Relaxed structures: Ti3MoC4

One point defect at a time was put into Ti3MoC4: C vacancy (next to 6 Ti); Mo vacancy; Ti-on-Mo antisite. The perfect cell has 32 atoms. Its lattice was held, and the atoms relaxed.

A neutral C vacancy (next to 6 Ti) in Ti3MoC4 (R-3m), 32-atom cell, relaxed in r2SCAN:
{"group": "R3m", "cell": {"a": 6.114, "c": 30.117}, "sites": [["C", "3a", 0, 0, 0.1243], ["C", "3a", 0, 0, 0.6259], ["C", "3a", 0, 0, 0.8769], ["C", "9b", 0.0012, 0.5006, 0.1237], ["C", "9b", 0.1667, 0.3335, 0.2081], ["C", "9b", 0.1669, 0.3337, 0.7082], ["C", "9b", 0.1683, 0.3366, 0.9587], ["Mo", "3a", 0, 0, 0.4992], ["Mo", "9b", 0.0159, 0.508, 0.5001], ["Ti", "3a", 0, 0, 0.0014], ["Ti", "3a", 0, 0, 0.2508], ["Ti", "3a", 0, 0, 0.7484], ["Ti", "9b", 0.0115, 0.5058, 0.7523], ["Ti", "9b", 0.1681, 0.3363, 0.5831], ["Ti", "9b", 0.1718, 0.3435, 0.3319]]}

A neutral C vacancy (next to 6 Ti) in Ti3MoC4 (R-3m), 32-atom cell, relaxed in PBEsol:
{"group": "R3m", "cell": {"a": 6.068, "c": 29.904}, "sites": [["C", "3a", 0, 0, 0.3757], ["C", "3a", 0, 0, 0.6239], ["C", "3a", 0, 0, 0.8742], ["C", "9b", 0.0002, 0.5001, 0.625], ["C", "9b", 0.0002, 0.5001, 0.1252], ["C", "9b", 0.0026, 0.5013, 0.8746], ["C", "9b", 0.1672, 0.3344, 0.7095], ["Mo", "3a", 0, 0, 0.001], ["Mo", "9b", 0.1714, 0.3429, 0.3334], ["Ti", "3a", 0, 0, 0.2488], ["Ti", "3a", 0, 0, 0.499], ["Ti", "3a", 0, 0, 0.7513], ["Ti", "9b", 0.0021, 0.5011, 0.25], ["Ti", "9b", 0.01, 0.505, 0.5012], ["Ti", "9b", 0.1723, 0.3447, 0.0815]]}

A neutral C vacancy (next to 6 Ti) in Ti3MoC4 (R-3m), 32-atom cell, relaxed in r2SCAN+SOC:
{"group": "R3m", "cell": {"a": 6.113, "c": 30.119}, "sites": [["C", "3a", 0, 0, 0.3756], ["C", "3a", 0, 0, 0.6229], ["C", "3a", 0, 0, 0.8741], ["C", "9b", 0.0002, 0.5001, 0.6253], ["C", "9b", 0.0004, 0.5002, 0.1251], ["C", "9b", 0.0033, 0.5017, 0.8746], ["C", "9b", 0.1673, 0.3346, 0.7097], ["Mo", "3a", 0, 0, 0.0007], ["Mo", "9b", 0.1752, 0.3505, 0.3332], ["Ti", "3a", 0, 0, 0.2493], ["Ti", "3a", 0, 0, 0.4986], ["Ti", "3a", 0, 0, 0.7516], ["Ti", "9b", 0.003, 0.5015, 0.2502], ["Ti", "9b", 0.0102, 0.5051, 0.5015], ["Ti", "9b", 0.1724, 0.3448, 0.081]]}

A neutral Mo vacancy in Ti3MoC4 (R-3m), 32-atom cell, relaxed in r2SCAN:
{"group": "R-3m", "cell": {"a": 6.114, "c": 30.117}, "sites": [["C", "6c", 0, 0, 0.125], ["C", "6c", 0, 0, 0.3758], ["C", "18h", 0.0003, 0.5001, 0.625], ["C", "18h", 0.0089, 0.5045, 0.8749], ["Mo", "9d", 0, 0.5, 0.5], ["Ti", "3a", 0, 0, 0], ["Ti", "6c", 0, 0, 0.2514], ["Ti", "9e", 0, 0.5, 0], ["Ti", "18h", 0.0032, 0.5016, 0.2487]]}

A neutral Mo vacancy in Ti3MoC4 (R-3m), 32-atom cell, relaxed in PBEsol:
{"group": "R-3m", "cell": {"a": 6.068, "c": 29.904}, "sites": [["C", "6c", 0, 0, 0.1243], ["C", "6c", 0, 0, 0.3752], ["C", "18h", 0.0002, 0.5001, 0.1249], ["C", "18h", 0.0067, 0.5033, 0.3747], ["Mo", "9e", 0, 0.5, 0], ["Ti", "3b", 0, 0, 0.5], ["Ti", "6c", 0, 0, 0.2486], ["Ti", "9d", 0, 0.5, 0.5], ["Ti", "18h", 0.0027, 0.5013, 0.7488]]}

A neutral Mo vacancy in Ti3MoC4 (R-3m), 32-atom cell, relaxed in r2SCAN+SOC:
{"group": "R-3m", "cell": {"a": 6.113, "c": 30.119}, "sites": [["C", "6c", 0, 0, 0.1242], ["C", "6c", 0, 0, 0.375], ["C", "18h", 0.0003, 0.5002, 0.125], ["C", "18h", 0.009, 0.5045, 0.3749], ["Mo", "9e", 0, 0.5, 0], ["Ti", "3b", 0, 0, 0.5], ["Ti", "6c", 0, 0, 0.2486], ["Ti", "9d", 0, 0.5, 0.5], ["Ti", "18h", 0.0032, 0.5016, 0.7487]]}

A neutral Ti-on-Mo antisite in Ti3MoC4 (R-3m), 32-atom cell, relaxed in r2SCAN:
{"group": "R-3m", "cell": {"a": 6.114, "c": 30.117}, "sites": [["C", "6c", 0, 0, 0.1247], ["C", "6c", 0, 0, 0.375], ["C", "18h", 0.0003, 0.5001, 0.3751], ["C", "18h", 0.0009, 0.5005, 0.125], ["Mo", "9d", 0, 0.5, 0.5], ["Ti", "3a", 0, 0, 0], ["Ti", "3b", 0, 0, 0.5], ["Ti", "6c", 0, 0, 0.2505], ["Ti", "9e", 0, 0.5, 0], ["Ti", "18h", 0.0008, 0.5004, 0.25]]}

A neutral Ti-on-Mo antisite in Ti3MoC4 (R-3m), 32-atom cell, relaxed in PBEsol:
{"group": "R-3m", "cell": {"a": 6.068, "c": 29.904}, "sites": [["C", "6c", 0, 0, 0.125], ["C", "6c", 0, 0, 0.3754], ["C", "18h", 0.0002, 0.5001, 0.8751], ["C", "18h", 0.001, 0.5005, 0.6249], ["Mo", "9e", 0, 0.5, 0], ["Ti", "3a", 0, 0, 0], ["Ti", "3b", 0, 0, 0.5], ["Ti", "6c", 0, 0, 0.2494], ["Ti", "9d", 0, 0.5, 0.5], ["Ti", "18h", 0.0007, 0.5003, 0.75]]}

A neutral Ti-on-Mo antisite in Ti3MoC4 (R-3m), 32-atom cell, relaxed in r2SCAN+SOC:
{"group": "R-3m", "cell": {"a": 6.113, "c": 30.119}, "sites": [["C", "6c", 0, 0, 0.125], ["C", "6c", 0, 0, 0.3753], ["C", "18h", 0.0003, 0.5001, 0.8751], ["C", "18h", 0.0009, 0.5004, 0.625], ["Mo", "9e", 0, 0.5, 0], ["Ti", "3a", 0, 0, 0], ["Ti", "3b", 0, 0, 0.5], ["Ti", "6c", 0, 0, 0.2495], ["Ti", "9d", 0, 0.5, 0.5], ["Ti", "18h", 0.0008, 0.5004, 0.75]]}
